Relaxed structures from a DFT study of SiCl4 adsorbed on β-Si3N4(0001) with 6.0 Si-H and 6.0 NH per nm²

They can include metastable forms and reference structures, such as a clean host or a free molecule. Learned potentials proposed many of the starting structures, and made any amorphous part.

A slab (Cl4H36N60Si46), relaxed in r2SCAN+rVV10 with the first 60 atoms held:
146
Lattice="13.1581 0 0 -6.5791 11.3953 0 0 0 29" pbc="T T F"
H 10.907 0.976 5
H 6.859 1.361 5
H 1.971 1.461 5
H 4.328 4.775 5
H 0.28 5.159 5
H 8.55 5.26 5
H -2.251 8.573 5
H 6.859 8.957 5
H 1.971 9.058 5
H 4.546 1.866 5.36
H -0.657 2.727 5.36
H 9.268 3.005 5.359
H -2.033 5.664 5.36
H 5.922 6.525 5.36
H 2.689 6.803 5.359
H 4.546 9.463 5.36
H -0.657 10.323 5.36
H -3.89 10.602 5.359
N 8.772 0 6.197
Si 10.487 0.212 6.197
Si 7.731 1.379 6.197
Si 1.52 2.207 6.197
N -0.203 2.392 6.197
N 4.609 2.426 6.197
N 8.752 2.779 6.197
N 2.193 3.798 6.197
Si 3.908 4.011 6.197
Si 1.152 5.177 6.197
Si 8.099 6.006 6.197
N -1.97 6.225 6.197
N 6.376 6.191 6.197
N 2.173 6.577 6.197
N -4.386 7.597 6.197
Si -2.672 7.809 6.197
Si 7.731 8.975 6.197
Si 1.52 9.804 6.197
N -0.203 9.989 6.197
N 4.609 10.023 6.197
N -4.406 10.375 6.197
N 4.386 0 7.649
N 10.985 1.02 7.649
N 1.97 1.372 7.649
N 6.782 1.406 7.649
Si 5.059 1.591 7.649
Si -1.152 2.42 7.649
Si 9.251 3.586 7.649
N -2.193 3.799 7.649
N 4.406 4.818 7.649
N 0.203 5.205 7.649
N 8.549 5.171 7.649
Si -1.52 5.389 7.649
Si 5.427 6.218 7.649
Si 2.672 7.384 7.649
N 4.386 7.597 7.649
N -2.173 8.617 7.649
N 1.97 8.969 7.649
N 6.782 9.003 7.649
Si 5.059 9.188 7.649
Si -1.152 10.017 7.649
Si -3.908 11.183 7.649
N 8.772 0 9.111
Si 10.488 0.202 9.094
Si 7.739 1.386 9.094
Si 1.509 2.212 9.091
N -0.219 2.394 9.103
N 4.616 2.413 9.104
N 8.76 2.791 9.104
N 2.193 3.799 9.11
Si 3.91 4 9.095
Si 1.16 5.185 9.094
Si 8.088 6.01 9.094
N -1.963 6.211 9.104
N 6.36 6.191 9.104
N 2.181 6.59 9.104
N -4.386 7.597 9.111
Si -2.67 7.798 9.094
Si 7.74 8.983 9.094
Si 1.509 9.808 9.094
N -0.218 9.989 9.104
N 4.616 10.01 9.104
N -4.397 10.387 9.103
N 10.964 1.021 10.534
N 1.982 1.39 10.525
N 6.791 1.387 10.534
N 4.384 4.82 10.534
N 0.213 5.186 10.534
N 8.561 5.189 10.534
N -2.195 8.618 10.534
N 1.982 8.987 10.533
N 6.792 8.985 10.533
Si 5.076 1.591 10.569
Si -1.161 2.405 10.569
Si 9.242 3.601 10.569
Si -1.503 5.389 10.568
Si 5.418 6.203 10.569
Si 2.663 7.4 10.568
Si 5.077 9.188 10.568
Si -1.161 10.002 10.568
Si -3.916 11.197 10.567
N 4.386 0 10.683
N -2.193 3.798 10.684
N 4.386 7.597 10.684
Si 10.475 0.254 12.007
Si 7.7 1.348 12.008
Si 1.563 2.198 11.995
N -0.143 2.361 11.952
N 4.603 2.49 11.954
N 8.698 2.742 11.952
Si 3.897 4.051 12.008
Si 1.122 5.147 12.007
Si 8.14 5.996 12.007
N 6.435 6.162 11.953
N -1.975 6.29 11.953
N 2.118 6.541 11.953
Si -2.683 7.851 12.008
Si 7.702 8.947 12.007
Si 1.561 9.794 12.007
N -0.144 9.959 11.952
N 4.605 10.089 11.953
N -4.46 10.34 11.953
N 8.772 0 12.158
N 2.193 3.799 12.156
N -4.386 7.598 12.159
H 4.537 1.93 12.794
H -0.594 2.688 12.796
H 9.202 2.977 12.797
H -2.028 5.733 12.796
H 5.979 6.485 12.796
H 2.628 6.773 12.795
H 4.547 9.53 12.794
H -0.603 10.275 12.797
H -3.93 10.556 12.789
H 2.02 1.384 13.137
H 10.946 1.04 13.17
H 6.784 1.362 13.17
H 4.364 4.839 13.172
H 0.208 5.159 13.172
H 8.587 5.195 13.17
H -2.211 8.637 13.169
H 2.007 8.993 13.17
H 6.781 8.956 13.167
Cl 4.231 0.16 14.883
Cl -5.589 11.227 15.481
Cl 2.442 2.804 15.778
Si 2.671 0.812 16.02
Cl 3.091 0.413 17.957

A slab (Cl4H36N60Si46), relaxed in r2SCAN+rVV10 with the first 60 atoms held:
146
Lattice="13.1581 0 0 -6.5791 11.3953 0 0 0 29" pbc="T T F"
H 10.907 0.976 5
H 6.859 1.361 5
H 1.971 1.461 5
H 4.328 4.775 5
H 0.28 5.159 5
H 8.55 5.26 5
H -2.251 8.573 5
H 6.859 8.957 5
H 1.971 9.058 5
H 4.546 1.866 5.36
H -0.657 2.727 5.36
H 9.268 3.005 5.359
H -2.033 5.664 5.36
H 5.922 6.525 5.36
H 2.689 6.803 5.359
H 4.546 9.463 5.36
H -0.657 10.323 5.36
H -3.89 10.602 5.359
N 8.772 0 6.197
Si 10.487 0.212 6.197
Si 7.731 1.379 6.197
Si 1.52 2.207 6.197
N -0.203 2.392 6.197
N 4.609 2.426 6.197
N 8.752 2.779 6.197
N 2.193 3.798 6.197
Si 3.908 4.011 6.197
Si 1.152 5.177 6.197
Si 8.099 6.006 6.197
N -1.97 6.225 6.197
N 6.376 6.191 6.197
N 2.173 6.577 6.197
N -4.386 7.597 6.197
Si -2.672 7.809 6.197
Si 7.731 8.975 6.197
Si 1.52 9.804 6.197
N -0.203 9.989 6.197
N 4.609 10.023 6.197
N -4.406 10.375 6.197
N 4.386 0 7.649
N 10.985 1.02 7.649
N 1.97 1.372 7.649
N 6.782 1.406 7.649
Si 5.059 1.591 7.649
Si -1.152 2.42 7.649
Si 9.251 3.586 7.649
N -2.193 3.799 7.649
N 4.406 4.818 7.649
N 0.203 5.205 7.649
N 8.549 5.171 7.649
Si -1.52 5.389 7.649
Si 5.427 6.218 7.649
Si 2.672 7.384 7.649
N 4.386 7.597 7.649
N -2.173 8.617 7.649
N 1.97 8.969 7.649
N 6.782 9.003 7.649
Si 5.059 9.188 7.649
Si -1.152 10.017 7.649
Si -3.908 11.183 7.649
N 8.772 -0.001 9.111
Si 10.488 0.201 9.094
Si 7.74 1.385 9.091
Si 1.509 2.211 9.094
N -0.219 2.393 9.104
N 4.615 2.413 9.103
N 8.761 2.791 9.103
N 2.193 3.798 9.112
Si 3.909 3.999 9.094
Si 1.16 5.184 9.094
Si 8.088 6.01 9.094
N -1.963 6.211 9.104
N 6.36 6.191 9.104
N 2.182 6.589 9.104
N -4.386 7.597 9.111
Si -2.669 7.798 9.094
Si 7.739 8.982 9.094
Si 1.509 9.808 9.095
N -0.219 9.989 9.104
N 4.616 10.01 9.104
N -4.398 10.388 9.104
N 10.963 1.021 10.534
N 1.981 1.39 10.534
N 6.791 1.386 10.526
N 4.385 4.818 10.534
N 0.213 5.185 10.534
N 8.56 5.188 10.534
N -2.195 8.618 10.534
N 1.982 8.986 10.534
N 6.791 8.982 10.533
Si 5.076 1.59 10.568
Si -1.161 2.405 10.568
Si 9.241 3.601 10.568
Si -1.503 5.388 10.568
Si 5.418 6.202 10.569
Si 2.663 7.399 10.569
Si 5.076 9.186 10.568
Si -1.161 10.002 10.57
Si -3.916 11.198 10.568
N 4.385 0 10.684
N 10.964 3.798 10.683
N 4.386 7.596 10.684
Si 10.476 0.252 12.007
Si 7.701 1.344 11.996
Si 1.56 2.196 12.008
N -0.146 2.364 11.952
N 4.606 2.49 11.954
N 8.694 2.741 11.952
Si 3.897 4.05 12.008
Si 1.122 5.145 12.007
Si 8.14 5.994 12.008
N 6.434 6.161 11.954
N -1.975 6.289 11.953
N 2.119 6.54 11.953
Si -2.683 7.85 12.008
Si 7.7 8.943 12.007
Si 1.56 9.792 12.008
N -0.145 9.961 11.954
N 4.606 10.088 11.953
N -4.464 10.339 11.951
N 2.193 3.797 12.159
N -4.386 7.596 12.159
N 2.194 11.394 12.156
H 4.534 1.926 12.791
H -0.601 2.687 12.796
H 9.204 2.967 12.796
H -2.023 5.734 12.797
H 5.979 6.491 12.795
H 2.628 6.771 12.796
H 4.557 9.532 12.796
H -0.598 10.291 12.797
H -3.962 10.576 12.796
H 6.77 1.352 13.14
H 10.944 1.038 13.172
H 2.003 1.395 13.17
H 4.366 4.84 13.169
H 0.206 5.159 13.17
H 8.585 5.193 13.171
H -2.213 8.635 13.171
H 2.009 8.993 13.172
H 6.784 8.957 13.17
Cl 4.452 0.027 14.81
Cl 5.951 2.877 15.556
Cl 7.615 0.004 15.749
Si 5.833 0.915 16.013
Cl 5.234 0.698 17.931

A slab (Cl4H36N60Si46), relaxed in r2SCAN+rVV10 with the first 60 atoms held:
146
Lattice="13.1581 0 0 -6.5791 11.3953 0 0 0 29" pbc="T T F"
H 10.907 0.976 5
H 6.859 1.361 5
H 1.971 1.461 5
H 4.328 4.775 5
H 0.28 5.159 5
H 8.55 5.26 5
H -2.251 8.573 5
H 6.859 8.957 5
H 1.971 9.058 5
H 4.546 1.866 5.36
H -0.657 2.727 5.36
H 9.268 3.005 5.359
H -2.033 5.664 5.36
H 5.922 6.525 5.36
H 2.689 6.803 5.359
H 4.546 9.463 5.36
H -0.657 10.323 5.36
H -3.89 10.602 5.359
N 8.772 0 6.197
Si 10.487 0.212 6.197
Si 7.731 1.379 6.197
Si 1.52 2.207 6.197
N -0.203 2.392 6.197
N 4.609 2.426 6.197
N 8.752 2.779 6.197
N 2.193 3.798 6.197
Si 3.908 4.011 6.197
Si 1.152 5.177 6.197
Si 8.099 6.006 6.197
N -1.97 6.225 6.197
N 6.376 6.191 6.197
N 2.173 6.577 6.197
N -4.386 7.597 6.197
Si -2.672 7.809 6.197
Si 7.731 8.975 6.197
Si 1.52 9.804 6.197
N -0.203 9.989 6.197
N 4.609 10.023 6.197
N -4.406 10.375 6.197
N 4.386 0 7.649
N 10.985 1.02 7.649
N 1.97 1.372 7.649
N 6.782 1.406 7.649
Si 5.059 1.591 7.649
Si -1.152 2.42 7.649
Si 9.251 3.586 7.649
N -2.193 3.799 7.649
N 4.406 4.818 7.649
N 0.203 5.205 7.649
N 8.549 5.171 7.649
Si -1.52 5.389 7.649
Si 5.427 6.218 7.649
Si 2.672 7.384 7.649
N 4.386 7.597 7.649
N -2.173 8.617 7.649
N 1.97 8.969 7.649
N 6.782 9.003 7.649
Si 5.059 9.188 7.649
Si -1.152 10.017 7.649
Si -3.908 11.183 7.649
N 8.773 0 9.111
Si 10.489 0.201 9.094
Si 7.74 1.385 9.091
Si 1.509 2.211 9.094
N -0.219 2.393 9.104
N 4.615 2.413 9.103
N 8.761 2.791 9.103
N 2.193 3.799 9.112
Si 3.909 3.999 9.094
Si 1.16 5.184 9.094
Si 8.088 6.01 9.094
N -1.963 6.211 9.104
N 6.36 6.191 9.104
N 2.181 6.589 9.104
N -4.386 7.597 9.112
Si -2.669 7.799 9.095
Si 7.739 8.982 9.094
Si 1.509 9.808 9.095
N -0.219 9.989 9.104
N 4.616 10.01 9.104
N -4.398 10.388 9.104
N 10.963 1.021 10.534
N 1.981 1.39 10.534
N 6.791 1.387 10.526
N 4.385 4.819 10.534
N 0.213 5.185 10.534
N 8.56 5.188 10.534
N -2.195 8.619 10.534
N 1.981 8.987 10.534
N 6.792 8.983 10.534
Si 5.076 1.591 10.568
Si -1.161 2.405 10.569
Si 9.242 3.601 10.569
Si -1.503 5.389 10.569
Si 5.418 6.203 10.569
Si 2.663 7.4 10.569
Si 5.077 9.187 10.568
Si -1.161 10.002 10.57
Si -3.916 11.198 10.568
N 4.386 0 10.684
N -2.194 3.798 10.684
N 4.386 7.596 10.684
Si 10.475 0.253 12.007
Si 7.7 1.345 11.996
Si 1.56 2.196 12.008
N -0.145 2.364 11.953
N 4.605 2.491 11.953
N 8.694 2.741 11.952
Si 3.897 4.051 12.008
Si 1.122 5.146 12.008
Si 8.14 5.995 12.008
N 6.434 6.161 11.954
N -1.975 6.29 11.953
N 2.118 6.54 11.953
Si -2.683 7.851 12.008
Si 7.701 8.944 12.007
Si 1.559 9.793 12.009
N -0.146 9.962 11.954
N 4.606 10.088 11.953
N -4.462 10.339 11.952
N 8.772 -0.001 12.157
N 2.193 3.798 12.16
N -4.386 7.597 12.159
H 4.53 1.925 12.79
H -0.601 2.686 12.796
H 9.204 2.967 12.796
H -2.022 5.735 12.797
H 5.979 6.492 12.795
H 2.626 6.773 12.796
H 4.553 9.532 12.796
H -0.599 10.296 12.796
H -3.961 10.579 12.797
H 6.768 1.354 13.139
H 10.943 1.039 13.172
H 2.005 1.395 13.17
H 4.364 4.843 13.167
H 0.205 5.16 13.17
H 8.585 5.194 13.171
H -2.212 8.636 13.171
H 2.008 8.995 13.172
H 6.785 8.959 13.17
Cl 4.527 0.04 14.863
Cl 5.899 2.986 15.481
Cl 7.693 0.207 15.801
Si 5.868 1.042 16.023
Cl 5.282 0.885 17.951

A slab (Cl4H36N60Si46), relaxed in r2SCAN+rVV10 with the first 60 atoms held:
146
Lattice="13.1581 0 0 -6.5791 11.3953 0 0 0 29" pbc="T T F"
H 10.907 0.976 5
H 6.859 1.361 5
H 1.971 1.461 5
H 4.328 4.775 5
H 0.28 5.159 5
H 8.55 5.26 5
H -2.251 8.573 5
H 6.859 8.957 5
H 1.971 9.058 5
H 4.546 1.866 5.36
H -0.657 2.727 5.36
H 9.268 3.005 5.359
H -2.033 5.664 5.36
H 5.922 6.525 5.36
H 2.689 6.803 5.359
H 4.546 9.463 5.36
H -0.657 10.323 5.36
H -3.89 10.602 5.359
N 8.772 0 6.197
Si 10.487 0.212 6.197
Si 7.731 1.379 6.197
Si 1.52 2.207 6.197
N -0.203 2.392 6.197
N 4.609 2.426 6.197
N 8.752 2.779 6.197
N 2.193 3.798 6.197
Si 3.908 4.011 6.197
Si 1.152 5.177 6.197
Si 8.099 6.006 6.197
N -1.97 6.225 6.197
N 6.376 6.191 6.197
N 2.173 6.577 6.197
N -4.386 7.597 6.197
Si -2.672 7.809 6.197
Si 7.731 8.975 6.197
Si 1.52 9.804 6.197
N -0.203 9.989 6.197
N 4.609 10.023 6.197
N -4.406 10.375 6.197
N 4.386 0 7.649
N 10.985 1.02 7.649
N 1.97 1.372 7.649
N 6.782 1.406 7.649
Si 5.059 1.591 7.649
Si -1.152 2.42 7.649
Si 9.251 3.586 7.649
N -2.193 3.799 7.649
N 4.406 4.818 7.649
N 0.203 5.205 7.649
N 8.549 5.171 7.649
Si -1.52 5.389 7.649
Si 5.427 6.218 7.649
Si 2.672 7.384 7.649
N 4.386 7.597 7.649
N -2.173 8.617 7.649
N 1.97 8.969 7.649
N 6.782 9.003 7.649
Si 5.059 9.188 7.649
Si -1.152 10.017 7.649
Si -3.908 11.183 7.649
N 8.772 0 9.112
Si 10.488 0.201 9.094
Si 7.739 1.386 9.094
Si 1.509 2.212 9.091
N -0.219 2.393 9.103
N 4.617 2.413 9.104
N 8.761 2.791 9.104
N 2.193 3.799 9.111
Si 3.91 3.999 9.095
Si 1.16 5.184 9.094
Si 8.088 6.01 9.094
N -1.963 6.211 9.104
N 6.36 6.191 9.104
N 2.182 6.59 9.104
N -4.386 7.597 9.112
Si -2.67 7.798 9.094
Si 7.74 8.983 9.094
Si 1.509 9.808 9.094
N -0.218 9.989 9.104
N 4.616 10.01 9.104
N -4.397 10.387 9.103
N 10.964 1.021 10.534
N 1.983 1.389 10.526
N 6.792 1.387 10.534
N 4.384 4.82 10.535
N 0.213 5.185 10.534
N 8.562 5.189 10.534
N -2.195 8.618 10.534
N 1.983 8.987 10.534
N 6.792 8.985 10.534
Si 5.076 1.59 10.57
Si -1.161 2.405 10.569
Si 9.243 3.601 10.569
Si -1.502 5.389 10.568
Si 5.418 6.203 10.569
Si 2.664 7.4 10.568
Si 5.077 9.188 10.569
Si -1.161 10.002 10.568
Si -3.916 11.197 10.568
N 4.386 -0.001 10.683
N -2.192 3.798 10.684
N 4.386 7.597 10.684
Si 10.475 0.254 12.008
Si 7.7 1.348 12.008
Si 1.564 2.198 11.996
N -0.142 2.361 11.952
N 4.604 2.49 11.954
N 8.699 2.742 11.952
Si 3.898 4.051 12.009
Si 1.123 5.147 12.007
Si 8.141 5.996 12.008
N 6.435 6.161 11.953
N -1.974 6.29 11.953
N 2.119 6.541 11.953
Si -2.682 7.85 12.008
Si 7.702 8.946 12.007
Si 1.562 9.794 12.007
N -0.144 9.958 11.952
N 4.606 10.088 11.954
N -4.459 10.34 11.953
N 8.772 0 12.158
N 2.193 3.799 12.158
N -4.386 7.597 12.16
H 4.542 1.931 12.795
H -0.593 2.689 12.796
H 9.202 2.978 12.797
H -2.026 5.734 12.796
H 5.98 6.485 12.796
H 2.627 6.774 12.796
H 4.546 9.529 12.795
H -0.604 10.267 12.798
H -3.932 10.557 12.79
H 2.022 1.386 13.14
H 10.946 1.04 13.171
H 6.785 1.363 13.17
H 4.365 4.838 13.172
H 0.208 5.159 13.172
H 8.587 5.195 13.17
H -2.211 8.636 13.17
H 2.007 8.993 13.17
H 6.781 8.955 13.167
Cl 4.329 0.122 14.851
Cl -5.476 11.157 15.48
Cl 2.549 2.737 15.812
Si 2.782 0.742 16.023
Cl 3.228 0.311 17.946
